Relaxed structures: Pa-3 PdSb2(110) on Im-3m W(110)

1 cell of PdSb2(110) on 8 of W(110), with [001] along [001]; the film is strained by −2.7% and −2.7% in the plane and +2.9% along its normal. The learned potential PET-MAD placed the film on the substrate, for up to three pairs of terminations. DFT then relaxed up to 6 Å on each side of the interface, with the rest of the substrate held and the rest of the film rigid, and the same atoms of each slab alone.

The interface (12 Pd, 24 Sb and 48 W atoms), relaxed in r2SCAN+rVV10:
84
Lattice="3.6475 5.1584 0 -7.295 5.1584 0 0 0 40.32" pbc="T T F"
W -1.823 1.292 6.952
W 0.913 1.292 6.952
W -5.47 3.871 6.952
W -2.735 3.872 6.952
W 0.001 3.871 6.952
W 2.737 3.871 6.952
W -3.647 6.451 6.952
W -0.911 6.451 6.952
W 0.001 0.001 9.103
W -3.646 2.58 9.103
W -0.911 2.58 9.103
W 1.825 2.581 9.103
W -4.558 5.16 9.103
W -1.823 5.16 9.103
W 0.913 5.16 9.103
W -2.734 7.739 9.103
W -1.824 1.29 11.331
W 0.912 1.29 11.331
W -5.471 3.869 11.331
W -2.736 3.869 11.331
W 0 3.869 11.331
W 2.736 3.869 11.331
W -3.647 6.448 11.331
W -0.912 6.448 11.331
W -0.003 0.005 13.576
W -0.915 2.584 13.575
W 1.821 2.585 13.573
W -4.563 5.161 13.57
W -1.828 5.158 13.563
W 0.912 5.161 13.565
W -2.741 7.742 13.564
W -0.002 7.737 13.57
W -1.822 1.3 15.815
W 0.892 1.28 15.833
W -5.468 3.88 15.799
W -2.737 3.878 15.831
W -0.01 3.867 15.792
W 2.725 3.882 15.795
W -3.666 6.446 15.788
W -0.909 6.455 15.764
W -2.742 7.755 17.884
W 1.797 2.601 18.008
W -4.587 5.163 18.048
W -1.794 5.216 17.982
W 0.914 5.164 17.951
W -0.031 7.687 18.009
W -0.898 2.606 18.053
W -7.284 5.172 18.104
Sb -2.82 3.9 20.223
Pd 1.782 6.332 20.172
Sb -4.019 6.971 20.218
Pd -1.804 8.594 20.231
Sb 0.577 3.8 20.396
Sb -6.938 5.399 21.172
Pd -5.478 7.195 22.485
Sb -1.365 7.225 22.504
Pd -1.778 4.587 22.586
Sb -2.206 1.965 22.682
Sb -4.098 9.144 23.58
Sb -4.119 5.247 23.676
Sb 0.548 1.992 24.881
Sb -0.478 4.595 24.866
Pd 1.867 5.842 24.924
Pd -1.839 8.463 24.864
Sb -3.191 2.628 26.068
Sb -3.19 6.5 26.058
Pd -1.823 4.566 27.244
Sb 2.241 4.617 27.24
Pd -5.467 7.148 27.244
Sb -5.886 4.523 27.255
Sb -0.407 6.474 28.432
Sb -0.416 2.66 28.513
Sb -4.154 7.149 29.522
Sb -3.163 4.502 29.587
Pd -1.841 8.412 29.563
Pd 1.868 5.86 29.677
Sb 0.534 3.9 30.902
Sb -6.809 5.153 31.034
Pd -1.851 4.53 31.839
Pd -5.275 7.133 31.89
Sb -1.362 7.132 31.882
Sb -2.059 1.914 32.124
Sb -3.804 5.495 33.277
Sb -3.45 8.55 33.385

The strained slab of Pa-3 PdSb2(110) alone (12 Pd and 24 Sb atoms), relaxed in r2SCAN+rVV10:
36
Lattice="3.6475 5.1584 0 -7.295 5.1584 0 0 0 26.88" pbc="T T F"
Sb -2.42 3.68 6.723
Pd 1.709 6.144 7.146
Pd -1.495 8.466 7.194
Sb -3.346 6.501 7.493
Sb -6.832 5.252 7.849
Sb 0.447 3.953 7.854
Pd -5.476 7.141 9.229
Pd -1.831 4.661 9.275
Sb -2.118 2.042 9.461
Sb -1.254 7.247 9.477
Sb -4.108 9.174 10.307
Sb -4.153 5.238 10.53
Sb 0.544 2.018 11.668
Sb -0.499 4.638 11.652
Pd 1.861 5.884 11.711
Pd -1.894 8.487 11.709
Sb -3.222 2.665 12.882
Sb -3.221 6.536 12.873
Sb -5.917 4.56 14.069
Pd -1.854 4.603 14.058
Sb 2.21 4.654 14.054
Pd -5.498 7.185 14.058
Sb -0.439 6.51 15.246
Sb -0.448 2.696 15.327
Sb -4.185 7.186 16.336
Sb -3.195 4.538 16.401
Pd -1.873 8.448 16.377
Pd 1.837 5.896 16.491
Sb 0.503 3.936 17.717
Sb -6.84 5.19 17.848
Pd -1.883 4.566 18.653
Pd -5.307 7.17 18.704
Sb -1.394 7.168 18.696
Sb -2.09 1.95 18.938
Sb -3.835 5.532 20.091
Sb -3.481 8.586 20.199

The interface (12 Pd, 24 Sb and 48 W atoms), relaxed in r2SCAN+rVV10:
84
Lattice="3.6475 5.1584 0 -7.295 5.1584 0 0 0 40.32" pbc="T T F"
W -1.823 1.292 6.849
W 0.913 1.292 6.849
W -5.47 3.871 6.849
W -2.735 3.872 6.849
W 0.001 3.871 6.849
W 2.737 3.871 6.849
W -3.647 6.451 6.849
W -0.911 6.451 6.849
W 0.001 0.001 9
W -3.646 2.58 9
W -0.911 2.58 9
W 1.825 2.581 9
W -4.558 5.16 9
W -1.823 5.16 9
W 0.913 5.16 9
W -2.734 7.739 9
W -1.824 1.29 11.228
W 0.912 1.29 11.228
W -5.471 3.869 11.228
W -2.736 3.869 11.228
W 0 3.869 11.228
W 2.736 3.869 11.228
W -3.647 6.448 11.228
W -0.912 6.448 11.228
W 0.001 0.002 13.456
W -3.647 2.582 13.464
W -0.912 2.583 13.463
W -4.556 5.161 13.467
W -1.826 5.161 13.474
W 0.909 5.163 13.472
W -5.471 7.735 13.459
W -2.728 7.736 13.47
W 0.913 1.301 15.668
W -2.731 3.878 15.694
W 0.008 3.893 15.718
W -3.638 6.447 15.739
W -0.925 6.456 15.727
W 1.814 6.451 15.688
W -4.564 9.001 15.668
W -1.824 9.015 15.684
W -3.675 10.251 17.751
W -3.655 2.587 17.875
W -0.918 2.616 17.875
W 1.851 2.65 17.912
W -4.592 5.161 17.886
W 0.913 5.169 17.932
W -1.785 5.148 17.969
W -2.707 7.755 18.004
Sb 0.416 1.335 19.921
Pd 2.898 4.122 20.238
Sb -3.376 5.955 20.246
Pd -0.842 6.839 20.23
Sb -2.161 3.155 20.281
Sb -2.102 8.776 21.547
Sb 1.582 2.678 21.996
Sb -0.414 5.678 22.652
Pd -0.901 3.076 22.799
Pd -4.466 5.61 22.806
Sb 2.388 5.578 22.8
Sb -3.162 3.645 23.978
Sb -3.056 7.527 23.954
Sb 0.475 3.004 25.14
Pd 2.812 4.274 25.149
Pd -0.835 6.857 25.149
Sb -5.791 5.546 25.155
Sb -2.201 4.918 26.324
Sb 1.446 6.205 26.333
Pd -0.834 2.985 27.509
Pd -4.478 5.567 27.51
Sb -1.249 8.1 27.521
Sb -4.065 8.194 27.506
Sb 0.606 4.878 28.699
Sb 0.576 1.08 28.816
Sb -3.127 5.571 29.767
Pd -0.829 6.827 29.799
Sb -2.176 2.918 29.854
Pd 2.862 4.244 29.961
Sb 1.559 2.292 31.258
Sb -2.134 8.743 31.259
Pd -0.861 2.857 32.063
Pd -4.222 5.53 32.12
Sb -0.505 5.476 32.102
Sb 2.426 5.45 32.385
Sb -2.498 6.997 33.495

The strained slab of Pa-3 PdSb2(110) alone (12 Pd and 24 Sb atoms), relaxed in r2SCAN+rVV10:
36
Lattice="3.6475 5.1584 0 -7.295 5.1584 0 0 0 28" pbc="T T F"
Sb -0.017 1.542 6.833
Sb -3.147 5.674 8.005
Sb -2.153 2.908 8.182
Pd 2.716 4.568 8.233
Pd -0.858 6.884 8.27
Sb 1.413 2.426 9.142
Sb -2.248 8.936 9.082
Pd -4.472 5.622 10.386
Sb -0.473 5.572 10.445
Pd -0.862 2.985 10.517
Sb 2.324 5.573 10.588
Sb -3.076 7.589 11.508
Sb -3.164 3.678 11.646
Sb 0.469 3.018 12.81
Pd 2.806 4.287 12.82
Sb -5.797 5.559 12.825
Pd -0.84 6.87 12.82
Sb -2.207 4.931 13.995
Sb 1.44 6.219 14.004
Pd -0.84 2.998 15.18
Pd -4.484 5.58 15.18
Sb -1.255 8.114 15.191
Sb -4.07 8.207 15.176
Sb 0.6 4.892 16.37
Sb 0.57 1.093 16.486
Sb -3.133 5.584 17.438
Sb -2.182 2.932 17.525
Pd -0.835 6.84 17.47
Pd 2.856 4.257 17.632
Sb 1.553 2.305 18.928
Sb -2.14 8.757 18.93
Pd -0.867 2.87 19.734
Pd -4.228 5.543 19.791
Sb -0.511 5.489 19.773
Sb 2.421 5.463 20.056
Sb -2.504 7.01 21.166

The interface (12 Pd, 24 Sb and 48 W atoms), relaxed in r2SCAN+rVV10:
84
Lattice="3.6475 5.1584 0 -7.295 5.1584 0 0 0 40.32" pbc="T T F"
W -1.823 1.292 7.05
W 0.913 1.292 7.05
W -5.47 3.871 7.05
W -2.735 3.872 7.05
W 0.001 3.871 7.05
W 2.737 3.871 7.05
W -3.647 6.451 7.05
W -0.911 6.451 7.05
W 0.001 0.001 9.201
W -3.646 2.58 9.201
W -0.911 2.58 9.201
W 1.825 2.581 9.201
W -4.558 5.16 9.201
W -1.823 5.16 9.201
W 0.913 5.16 9.201
W -2.734 7.739 9.201
W -1.824 1.29 11.429
W 0.912 1.29 11.429
W -5.471 3.869 11.429
W -2.736 3.869 11.429
W 0 3.869 11.429
W 2.736 3.869 11.429
W -3.647 6.448 11.429
W -0.912 6.448 11.429
W -0.003 0.003 13.678
W -3.651 2.582 13.667
W -0.916 2.582 13.667
W 1.824 2.579 13.671
W -4.566 5.162 13.669
W -1.828 5.16 13.669
W 0.911 5.159 13.665
W -2.739 7.741 13.666
W 0.906 1.29 15.926
W -5.475 3.881 15.91
W -2.758 3.878 15.898
W -0.002 3.871 15.891
W -3.661 6.441 15.898
W 1.813 6.448 15.9
W -0.922 6.454 15.889
W -4.555 9.025 15.891
W -2.765 7.731 18.05
W -0.975 2.599 18.065
W 1.838 2.629 18.104
W 0.937 5.145 18.072
W -1.818 5.159 18.081
W -0.028 7.736 18.147
W 3.615 5.131 18.161
W -4.531 5.219 18.156
Sb 0.34 1.866 20.27
Sb -0.265 5.946 20.396
Pd -2.971 6.317 20.376
Sb -2.174 9.047 20.383
Sb -2.489 3.663 20.481
Pd 1.704 4.037 20.939
Sb -4.448 7.129 22.372
Sb -0.761 0.651 22.518
Sb -0.783 6.701 23.447
Pd -2.045 2.711 23.504
Sb 0.271 4.03 23.495
Pd -5.754 5.232 23.6
Sb -3.415 4.632 24.678
Sb -3.457 8.444 24.708
Sb -1.656 1.451 25.875
Pd 1.579 3.982 25.879
Sb -6.135 6.516 25.89
Pd -2.073 6.559 25.878
Sb -4.357 3.341 27.061
Sb -0.702 4.627 27.061
Pd -2.023 2.671 28.221
Pd -5.766 5.31 28.22
Sb 2.821 4.033 28.293
Sb -3.407 6.559 28.29
Sb 0.228 5.915 29.413
Sb 0.201 2.007 29.644
Sb -2.666 3.92 30.435
Sb -5.469 3.961 30.479
Pd 1.565 4.026 30.728
Pd -2.099 6.495 30.677
Sb -0.74 0.772 32.082
Sb -4.356 7.227 32.094
Sb -0.587 4.675 32.455
Pd -2.491 2.691 32.703
Pd -5.63 5.02 32.789
Sb -1.486 7.501 33.269

The strained slab of Pa-3 PdSb2(110) alone (12 Pd and 24 Sb atoms), relaxed in r2SCAN+rVV10:
36
Lattice="3.6475 5.1584 0 -7.295 5.1584 0 0 0 26.88" pbc="T T F"
Sb -0.409 2.534 6.68
Sb -0.175 5.51 6.774
Sb -5.541 3.978 7.997
Sb -2.578 3.917 8.149
Pd 1.388 3.997 8.204
Pd -2.097 6.525 8.232
Sb -0.758 0.823 9.077
Sb -4.474 7.186 9.183
Pd -5.772 5.228 10.399
Pd -2.056 2.746 10.502
Sb 0.24 4.03 10.549
Sb -0.729 6.671 10.451
Sb -3.505 8.453 11.545
Sb -3.485 4.667 11.658
Sb -1.666 1.462 12.809
Pd 1.568 3.993 12.813
Sb -6.146 6.526 12.824
Pd -2.083 6.569 12.812
Sb -4.367 3.351 13.995
Sb -0.713 4.637 13.995
Pd -2.034 2.681 15.155
Sb 2.811 4.043 15.227
Pd -5.776 5.321 15.154
Sb -3.417 6.569 15.225
Sb 0.218 5.926 16.348
Sb 0.191 2.018 16.578
Sb -2.677 3.93 17.369
Sb -5.48 3.972 17.413
Pd -2.109 6.506 17.611
Pd 1.554 4.036 17.662
Sb -0.75 0.782 19.016
Sb -4.366 7.237 19.028
Sb -0.597 4.686 19.389
Pd -2.502 2.702 19.637
Pd -5.641 5.03 19.723
Sb -1.497 7.512 20.203
